Relaxed surfaces of Mg4P6N12Te (P63mc)

Miller indices refer to the conventional cell with roughly a = 12.1 Å, c = 5.0 Å. A slab's termination, or an adsorbate's site, needn't be the most stable one. Unless it was free, the lattice is the bulk crystal's, which may come from another functional.

A (11-20) slab (16 Mg, 48 N, 24 P and 4 Te atoms), relaxed in r2SCAN with the first 36 atoms held:
92
Lattice="5.1289 0 0 0 20.9952 0 0 0 26.4416" pbc="T T F"
Mg 1.258 4.201 11.693
N 4.309 4.174 11.693
Te 1.542 6.998 11.693
Mg 4.116 6.998 11.693
N 4.051 9.214 11.693
N 1.487 11.781 11.693
Mg 1.551 13.997 11.693
Te 4.106 13.997 11.693
N 1.745 16.821 11.693
Mg 3.822 16.794 11.693
P 3.854 9.688 13.221
P 1.29 11.307 13.221
P 3.854 4.331 13.259
P 1.29 16.664 13.259
N 2.31 3.776 13.394
N 4.874 17.219 13.394
N 4.051 5.891 13.612
N 2.31 10.083 13.634
N 4.874 10.913 13.634
N 1.487 15.105 13.612
N 4.874 3.361 14.113
Mg 1.258 8.397 14.116
N 4.309 8.411 14.14
N 1.745 12.585 14.14
Mg 3.822 12.598 14.116
N 2.31 17.634 14.113
P 1.29 3.521 14.661
P 3.854 17.474 14.661
P 3.854 6.976 14.786
P 1.29 14.019 14.786
N 1.745 2.087 15.308
Mg 3.822 2.101 15.332
N 2.31 7.137 15.335
N 4.874 13.858 15.335
Mg 1.258 18.895 15.332
N 4.309 18.908 15.308
N 4.803 1.107 6.467
Mg 3.722 20.544 7.023
P 1.012 0.983 7.218
N 1.77 20.613 7.174
N 4.999 6.63 7.508
N 2.39 14.322 7.45
N 1.791 4.644 7.67
P 1.313 6.091 7.703
P 3.811 14.9 7.725
N 4.219 16.361 7.72
N 2.389 7.244 7.948
N 4.915 13.774 7.977
N 4.307 18.963 8.032
N 1.697 2.082 8.069
Mg 1.174 19.041 8.207
P 3.893 6.975 8.636
P 1.311 14.029 8.621
P 3.894 17.635 8.729
P 1.356 3.485 8.757
N 4.328 8.43 9.242
Mg 1.263 8.486 9.199
Mg 3.812 12.513 9.231
N 2.283 17.636 9.212
N 4.98 3.557 9.253
N 1.745 12.591 9.259
N 2.343 10.115 9.742
N 4.905 10.894 9.749
N 3.892 5.921 9.831
N 1.388 15.121 9.791
N 2.358 3.694 10.039
P 3.877 4.291 10.115
P 1.264 16.713 10.129
N 4.866 17.305 10.051
P 3.872 9.687 10.173
P 1.303 11.315 10.175
N 2.305 20.584 15.411
N 4.871 0.42 15.654
N 1.475 4.596 15.813
N 4.033 16.402 15.818
P 3.781 20.24 16.043
P 1.297 0.729 16.053
N 4.859 6.673 16.07
N 2.29 14.318 16.071
P 1.327 6.17 16.246
P 3.884 14.824 16.244
N 1.564 0.817 17.645
Mg 3.803 6.033 17.741
Mg 1.215 14.94 17.737
N 3.686 20.127 17.654
Mg 1.527 4.028 17.841
N 1.751 6.129 17.781
N 4.294 14.857 17.785
Mg 4.03 16.953 17.849
Te 4.1 3.273 18.404
Te 1.462 17.698 18.433
P 2.632 20.987 18.534

A (11-20) slab (16 Mg, 48 N, 24 P and 4 Te atoms), relaxed in r2SCAN with the first 30 atoms held:
92
Lattice="5.1289 0 0 0 20.9952 0 0 0 26.4416" pbc="T T F"
N 4.051 5.891 11.302
N 2.31 10.083 11.28
N 4.874 10.913 11.28
N 1.487 15.105 11.302
N 2.31 3.776 11.52
N 4.874 17.219 11.52
P 3.854 4.331 11.655
P 3.854 9.688 11.693
P 1.29 11.307 11.693
P 1.29 16.664 11.655
Mg 1.258 4.201 13.221
N 4.309 4.174 13.221
Te 1.542 6.998 13.221
Mg 4.116 6.998 13.221
N 4.051 9.214 13.221
N 1.487 11.781 13.221
Mg 1.551 13.997 13.221
Te 4.106 13.997 13.221
N 1.745 16.821 13.221
Mg 3.822 16.794 13.221
P 3.854 9.688 14.748
P 1.29 11.307 14.748
P 3.854 4.331 14.786
P 1.29 16.664 14.786
N 2.31 3.776 14.922
N 4.874 17.219 14.922
N 4.051 5.891 15.14
N 1.487 15.105 15.14
N 2.31 10.083 15.161
N 4.874 10.913 15.161
Te 4.553 2.625 6.323
N 1.975 5.86 7.145
Mg 4.015 5.792 7.172
N 1.111 1.819 7.303
Mg 1.888 3.709 7.272
P 3.833 20.203 8.42
P 1.447 6.03 8.646
P 1.159 0.949 8.678
N 4.965 6.608 8.806
N 2.397 14.29 8.944
N 2.216 20.653 8.857
N 1.46 4.466 9.138
N 4.122 16.407 9.147
N 4.824 0.406 9.193
P 3.797 14.919 9.215
N 4.915 13.83 9.523
N 2.366 7.071 9.564
N 4.26 19.017 9.662
N 1.743 1.941 9.877
Mg 1.156 19.28 9.897
P 3.922 6.945 10.067
P 1.333 14.016 10.131
Mg 3.712 1.723 10.176
P 3.854 17.596 10.25
P 1.272 3.432 10.316
Mg 1.297 8.361 10.717
N 4.341 8.409 10.745
N 4.837 3.295 10.848
Mg 3.814 12.545 10.782
N 1.739 12.576 10.766
N 2.264 17.667 10.753
N 2.273 17.7 15.594
N 4.828 3.328 15.688
Mg 1.25 8.45 15.659
N 4.304 8.419 15.676
N 1.776 12.586 15.697
Mg 3.862 12.634 15.725
P 3.837 17.564 16.126
P 1.289 3.399 16.192
P 3.897 6.979 16.311
Mg 1.148 19.273 16.265
P 1.358 14.05 16.374
Mg 3.72 1.716 16.545
N 4.308 19.054 16.564
N 1.695 1.978 16.779
N 2.351 7.165 16.919
N 4.931 13.925 16.878
P 1.233 6.076 17.227
N 2.26 20.589 17.249
N 1.558 4.588 17.294
N 4.025 16.53 17.304
N 4.961 6.705 17.498
N 4.781 0.343 17.585
N 2.4 14.388 17.636
P 4.011 14.966 17.795
P 3.724 20.046 17.764
P 1.268 0.792 18.021
N 3.675 19.176 19.138
Mg 4.452 17.286 19.169
N 4.539 15.135 19.297
Mg 1.45 15.203 19.27
Te 1.988 18.37 20.119

A (11-20) slab (16 Mg, 48 N, 24 P and 4 Te atoms), relaxed in r2SCAN with the first 36 atoms held:
92
Lattice="5.1289 0 0 0 20.9952 0 0 0 24.9142" pbc="T T F"
N 4.874 6.722 9.993
N 2.31 14.273 9.993
P 1.29 6.167 10.128
P 3.854 14.829 10.128
P 1.29 0.81 10.166
P 3.854 20.185 10.166
N 1.487 1.284 11.693
Mg 1.551 3.499 11.693
Te 4.106 3.499 11.693
N 1.745 6.324 11.693
Mg 3.822 6.297 11.693
Mg 1.258 14.699 11.693
N 4.309 14.672 11.693
Te 1.542 17.496 11.693
Mg 4.116 17.496 11.693
N 4.051 19.712 11.693
P 1.29 0.81 13.221
P 3.854 20.185 13.221
P 1.29 6.167 13.259
P 3.854 14.829 13.259
N 4.874 6.722 13.394
N 2.31 14.273 13.394
N 4.874 0.415 13.634
N 1.487 4.607 13.612
N 4.051 16.388 13.612
N 2.31 20.58 13.634
N 1.745 2.087 14.14
Mg 3.822 2.101 14.116
N 2.31 7.137 14.113
N 4.874 13.858 14.113
Mg 1.258 18.895 14.116
N 4.309 18.908 14.14
P 3.854 6.976 14.661
P 1.29 14.019 14.661
P 1.29 3.521 14.786
P 3.854 17.474 14.786
P 4.023 9.687 7.067
P 1.459 11.309 7.067
N 2.374 3.741 7.405
N 4.938 17.255 7.405
N 4.094 5.855 7.643
N 1.529 15.141 7.643
P 3.771 4.377 7.684
P 1.206 16.619 7.684
N 2.605 10.234 7.84
N 0.04 10.762 7.84
N 4.896 3.289 7.992
N 2.331 17.706 7.992
N 4.437 8.407 8.123
N 1.873 12.588 8.123
P 1.31 3.506 8.597
Mg 1.218 8.962 8.614
Mg 3.782 12.034 8.614
P 3.875 17.489 8.597
P 3.88 7.072 8.722
P 1.316 13.924 8.722
Mg 3.8 2.021 9.236
N 1.73 2.073 9.246
N 4.295 18.922 9.246
Mg 1.235 18.974 9.236
N 2.299 7.167 9.258
N 4.863 13.828 9.258
N 4.889 0.394 9.745
N 2.324 20.601 9.745
N 1.455 4.593 9.772
N 4.019 16.403 9.772
Mg 1.138 8.669 14.934
Mg 3.702 12.327 14.934
N 4.237 8.537 15.11
N 1.673 12.458 15.11
N 4.876 3.377 15.317
N 2.312 17.618 15.317
N 4.08 5.962 15.832
N 1.516 15.033 15.832
N 2.092 10.108 16.031
N 4.657 10.887 16.031
N 2.339 3.858 16.084
N 4.903 17.137 16.084
P 3.953 4.377 16.274
P 3.644 9.551 16.317
P 1.08 11.444 16.317
P 1.389 16.618 16.274
Mg 1.361 4.516 17.74
Mg 4.395 6.695 17.729
N 3.664 8.628 17.653
N 1.099 12.367 17.653
Mg 1.83 14.3 17.729
Mg 3.925 16.479 17.74
N 4.454 4.503 17.794
N 1.89 16.492 17.794
Te 2.001 7.852 18.705
Te 4.566 13.144 18.705

A (10-10) slab (8 Mg, 24 N, 12 P and 2 Te atoms), relaxed in r2SCAN with the first 19 atoms held:
46
Lattice="5.1289 0 0 0 12.1216 0 0 0 24.8312" pbc="T T F"
N 1.487 6.061 10.544
N 1.745 3.615 11.347
N 1.745 8.507 11.347
Mg 3.822 3.638 11.361
Mg 3.822 8.483 11.361
N 4.874 2.42 12.621
N 4.874 9.702 12.621
P 1.29 2.968 12.782
Mg 1.551 6.061 12.76
Te 4.106 6.061 12.76
P 1.29 9.154 12.782
N 2.31 1.701 13.036
N 2.31 10.421 13.036
N 4.309 0 13.434
Mg 1.258 0 13.462
P 3.854 1.565 13.592
P 3.854 10.556 13.592
N 1.487 4.142 13.868
N 1.487 7.98 13.868
N 4.295 8.65 7.108
Mg 1.128 8.724 7.307
N 4.171 6.144 8.075
P 3.91 7.777 8.334
P 3.818 4.881 8.835
N 2.287 8.004 8.791
N 2.419 4.181 8.911
N 4.931 4.053 9.631
N 4.875 8.051 9.698
P 1.34 4.542 10.062
P 1.28 7.615 10.051
N 4.143 2.019 15.111
N 4.036 10.221 15.135
P 1.376 4.569 15.42
P 1.287 7.693 15.444
N 1.763 6.119 15.567
Mg 3.81 6.133 15.674
P 3.853 3.357 15.799
N 4.868 7.769 15.948
N 4.987 4.412 16.082
N 2.473 3.8 16.328
P 3.899 9.073 16.312
N 2.291 8.548 16.412
Mg 4.097 11.646 16.7
Te 1.535 0.452 16.855
N 4.328 9.81 17.636
Mg 1.239 9.9 17.597

A (21-30) slab (24 Mg, 72 N, 36 P and 6 Te atoms), relaxed in r2SCAN with the first 63 atoms held:
138
Lattice="5.1289 0 0 0 32.0707 0 0 0 28.6834" pbc="T T F"
Mg 1.551 13.745 11.662
Te 4.106 13.745 11.662
N 2.31 3.386 11.923
P 3.854 3.957 11.951
N 1.487 11.569 12.08
N 4.874 24.374 12.08
P 3.854 28.052 12.058
N 4.051 9.048 12.565
P 1.29 24.636 12.588
N 2.31 28.313 12.566
P 1.29 16.66 12.695
N 4.874 17.231 12.723
Te 1.542 6.872 12.984
Mg 4.116 6.872 12.984
N 1.487 15.195 13.336
N 2.31 17.774 13.35
N 4.874 28.042 13.35
Mg 1.258 4.125 13.513
N 4.309 4.099 13.518
N 1.745 23.349 13.494
Mg 3.822 23.367 13.515
N 1.487 25.924 13.536
P 1.29 27.522 13.588
P 1.29 11.392 13.67
P 3.854 17.72 13.919
P 3.854 9.802 13.976
N 4.874 11.083 14.15
N 2.31 10.268 14.307
N 1.745 12.82 14.33
Mg 3.822 12.829 14.305
Mg 1.258 19.242 14.309
N 4.309 19.251 14.283
N 4.874 21.803 14.307
N 2.31 20.988 14.463
P 1.29 22.269 14.638
P 1.29 14.351 14.694
P 3.854 20.678 14.944
P 3.854 4.549 15.025
N 4.051 6.147 15.078
Mg 1.258 8.704 15.099
N 4.309 8.721 15.119
Mg 3.822 27.945 15.101
N 1.745 27.972 15.095
N 2.31 4.029 15.263
N 4.874 14.297 15.263
N 4.051 16.876 15.277
Mg 1.551 25.198 15.629
Te 4.106 25.198 15.629
N 2.31 14.84 15.891
P 3.854 15.411 15.919
N 4.874 3.758 16.047
P 3.854 7.435 16.025
N 1.487 23.023 16.048
N 2.31 7.696 16.534
N 4.051 20.502 16.533
P 1.29 4.019 16.556
P 1.29 28.114 16.662
N 4.874 28.684 16.69
Te 1.542 18.326 16.952
Mg 4.116 18.326 16.952
N 4.874 7.425 17.318
N 1.487 26.649 17.304
N 2.31 29.228 17.318
Te 4.568 1.161 7.085
N 1.998 4.536 7.241
Mg 4.027 4.522 7.277
Mg 1.896 2.456 7.789
N 1.122 0.601 8.215
P 1.47 5.004 8.683
N 4.998 5.611 8.706
N 2.401 6.186 9.391
N 1.453 3.553 9.457
Mg 3.782 11.905 9.645
N 1.768 11.97 9.58
P 1.185 0.023 9.731
P 3.852 30.324 9.813
P 3.966 6.192 9.892
Mg 1.338 7.73 10.239
N 2.249 30.865 10.157
N 4.389 7.738 10.278
N 4.903 10.33 10.332
N 4.863 31.632 10.364
N 2.34 9.465 10.503
P 1.36 10.843 10.61
N 1.758 1.238 10.704
P 1.269 2.79 10.827
P 3.897 9.192 10.944
Mg 3.734 1.075 11.024
N 4.077 26.74 11.137
N 1.696 16.393 11.162
Mg 3.717 16.414 11.223
N 4.276 29.348 11.2
N 4.142 5.384 11.297
N 2.336 24.65 11.344
N 4.837 2.751 11.381
Mg 1.144 29.741 11.421
P 3.735 25.305 11.505
P 1.156 6.778 17.116
Mg 3.72 2.358 17.194
N 1.712 2.714 17.416
N 1.496 5.334 17.47
Mg 1.269 15.506 17.512
N 4.341 15.549 17.48
Mg 1.192 30.941 17.634
P 1.352 22.908 17.656
P 3.872 29.262 17.825
P 3.907 21.299 17.932
N 4.332 30.819 17.926
N 4.931 22.582 18.127
N 2.286 0.41 18.264
N 2.373 21.778 18.278
N 1.829 24.328 18.352
Mg 3.91 24.356 18.384
N 4.799 1.204 18.463
P 1.392 25.888 18.733
P 1.283 1.738 18.797
P 3.746 32.044 18.892
P 3.899 15.999 18.99
N 3.905 17.636 18.973
Mg 1.309 20.245 19.063
N 4.368 20.223 19.089
N 2.396 15.386 19.216
N 4.119 28.501 19.186
N 4.971 25.852 19.272
P 3.931 18.904 19.945
N 2.435 26.485 19.895
N 5 15.483 20.027
P 4.054 27.059 19.965
N 3.692 31.457 20.41
P 1.377 15.469 20.511
N 2.42 19.281 20.57
Mg 4.481 29.616 20.866
P 1.36 18.193 21.058
N 5.031 18.715 21.117
N 1.872 16.781 21.419
N 4.563 27.51 21.415
Mg 1.476 27.567 21.359
Te 2.02 30.878 21.554

A (10-11) slab (24 Mg, 72 N, 36 P and 6 Te atoms), relaxed in r2SCAN with the first 52 atoms held:
138
Lattice="12.1216 0 0 6.0608 11.6835 0 0 0 28.1324" pbc="T T F"
N 12.122 4.516 11.756
Mg 9.699 9.223 11.768
Mg 14.544 9.223 11.768
Te 6.061 3.821 11.869
N 10.181 11.199 11.974
N 14.062 11.199 11.974
Mg 3.638 2.439 12.228
Mg 8.483 2.439 12.228
N 2.42 4.034 12.621
N 9.702 4.034 12.621
Te 12.122 8.09 12.637
P 4.495 7.233 12.776
P 7.626 7.233 12.776
N 6.061 7.573 13.116
N 8.48 8.552 13.267
N 15.763 8.552 13.267
P 10.594 11.522 13.535
P 13.649 11.522 13.535
Mg 12.122 5.452 13.61
N 4.142 5.918 13.638
N 7.98 5.918 13.638
N 4.12 1.387 13.914
N 8.001 1.387 13.914
P 2.968 4.856 13.938
P 9.154 4.856 13.938
N 12.122 11.183 13.92
Mg 6.061 4.951 14.182
N 9.676 10.574 14.504
N 14.568 10.574 14.504
N 10.421 5.532 14.743
N 13.822 5.532 14.743
P 9.029 9.086 14.725
P 15.214 9.086 14.725
N 3.615 3.767 14.976
N 8.507 3.767 14.976
Mg 6.061 8.461 14.995
Mg 12.122 9.221 14.95
P 4.533 2.42 15.128
P 7.588 2.42 15.128
N 6.061 2.932 15.097
N 10.203 8.197 15.379
N 14.04 8.197 15.379
N 7.762 9.305 15.753
N 16.482 9.305 15.753
P 10.556 6.709 15.886
P 13.687 6.709 15.886
N 12.122 6.768 16.364
Mg 9.699 11.474 16.377
Mg 14.544 11.474 16.377
Te 6.061 6.072 16.478
N 4.12 1.767 16.582
N 8.001 1.767 16.582
Te 6.061 0.853 6.668
Mg 9.958 7.296 7.242
Mg 14.285 7.296 7.242
Te 12.122 5.581 7.276
N 9.919 9.288 7.411
N 14.325 9.288 7.411
Mg 9.437 11.518 7.608
Mg 14.806 11.518 7.608
N 2.043 1.491 8.193
N 10.078 1.491 8.193
N 6.061 5.352 8.538
P 4.495 4.904 8.624
P 7.626 4.904 8.624
Mg 12.122 2.369 8.684
N 4.13 3.407 8.733
N 7.991 3.407 8.733
N 3.61 6.228 8.694
N 8.511 6.228 8.694
P 10.558 9.355 8.856
P 13.685 9.355 8.856
Mg 6.061 2.289 9.092
N 12.122 8.904 9.15
P 2.738 2.325 9.312
P 9.383 2.325 9.312
N 10.161 10.84 9.419
N 14.083 10.84 9.419
N 9.751 8.29 9.919
N 14.492 8.29 9.919
N 10.463 3.247 10.12
N 13.78 3.247 10.12
Mg 12.122 6.957 10.099
P 9.114 6.851 10.163
P 15.129 6.851 10.163
N 3.648 1.551 10.426
N 8.474 1.551 10.426
N 6.061 0.711 10.479
Mg 6.061 6.29 10.523
P 4.535 0.186 10.551
P 7.586 0.186 10.551
N 10.276 5.9 10.701
N 13.967 5.9 10.701
N 4.314 7.044 11.155
N 7.807 7.044 11.155
P 10.589 4.4 11.254
P 13.654 4.4 11.254
Mg 3.59 4.681 16.798
Mg 8.532 4.681 16.798
N 9.685 6.289 17.21
N 14.558 6.289 17.21
P 7.612 9.554 17.391
P 16.631 9.554 17.391
Te 12.122 10.196 17.521
N 6.061 9.965 17.737
N 8.575 10.774 17.806
N 15.668 10.774 17.806
P 4.518 2.081 18.14
P 7.604 2.081 18.14
N 7.893 8.206 18.301
N 16.351 8.206 18.301
Mg 12.122 6.891 18.394
N 6.061 2.18 18.493
N 3.879 3.573 18.481
N 8.242 3.573 18.481
P 9.069 7.114 18.52
P 15.174 7.114 18.52
Mg 6.061 7.26 18.916
N 4.078 0.838 19.056
N 8.044 0.838 19.056
N 10.432 7.696 19.255
N 13.811 7.696 19.255
P 8.918 11.43 19.343
P 15.326 11.43 19.343
Mg 6.061 11.506 19.356
P 4.492 4.652 19.547
P 7.63 4.652 19.547
N 6.061 5.079 19.481
N 3.723 6.031 19.487
N 8.399 6.031 19.487
Mg 6.061 0.355 19.6
P 10.767 9.172 19.789
P 13.477 9.172 19.789
N 1.673 0.295 20.147
N 10.449 0.295 20.147
N 9.749 10.251 20.148
N 14.494 10.251 20.148
N 12.122 9.203 20.628
